Relaxed point defects in Rh4Ge5 (P-4c2)

Each is one defect in a periodic cell, named by the atoms that it adds and removes. Nearby atoms may have rearranged, and its site needn't be the most stable one. Unless it was free, the lattice is the bulk crystal's, which may come from another functional.

One interstitial H atom (Ge20HRh16), relaxed in r2SCAN with the lattice free:
37
Lattice="5.6118 -0.0122 0.0097 -0.0122 5.6045 0.004 0.0321 0.0133 18.39" pbc="T T T"
Rh 2.822 0.001 0.999
Ge 0.965 1.769 0.997
Ge 4.668 3.832 1.003
Rh 2.818 2.805 2.224
Ge 3.971 0.835 3.022
Ge 1.596 4.765 2.975
Rh 0.012 2.796 3.077
Ge 3.924 3.635 4.541
Rh 5.6 5.594 4.542
Ge 1.649 1.961 4.622
Rh 2.787 5.582 5.443
Ge 4.677 1.049 6.623
Ge 0.831 4.545 6.591
Rh 2.839 2.839 6.67
H 3.107 4.58 6.847
Rh 0.059 2.775 8.018
Ge 2.01 1.33 8.404
Rh 5.607 5.558 8.785
Ge 3.663 3.808 8.872
Rh 2.859 0.003 10.232
Ge 0.938 3.873 10.222
Ge 4.769 1.638 10.281
Rh 2.868 2.833 11.313
Ge 1.735 0.885 12.25
Rh 0.056 2.81 12.282
Ge 3.979 4.746 12.295
Rh 0.065 0.02 13.749
Ge 1.656 3.654 13.844
Ge 4.067 1.977 13.856
Rh 2.868 0.014 14.591
Ge 1.016 1.046 15.833
Rh 2.857 2.816 15.832
Ge 4.7 4.588 15.844
Rh 0.05 2.822 17.212
Ge 3.687 1.428 17.629
Ge 2.022 4.215 17.616
Rh 0.052 0.018 17.99
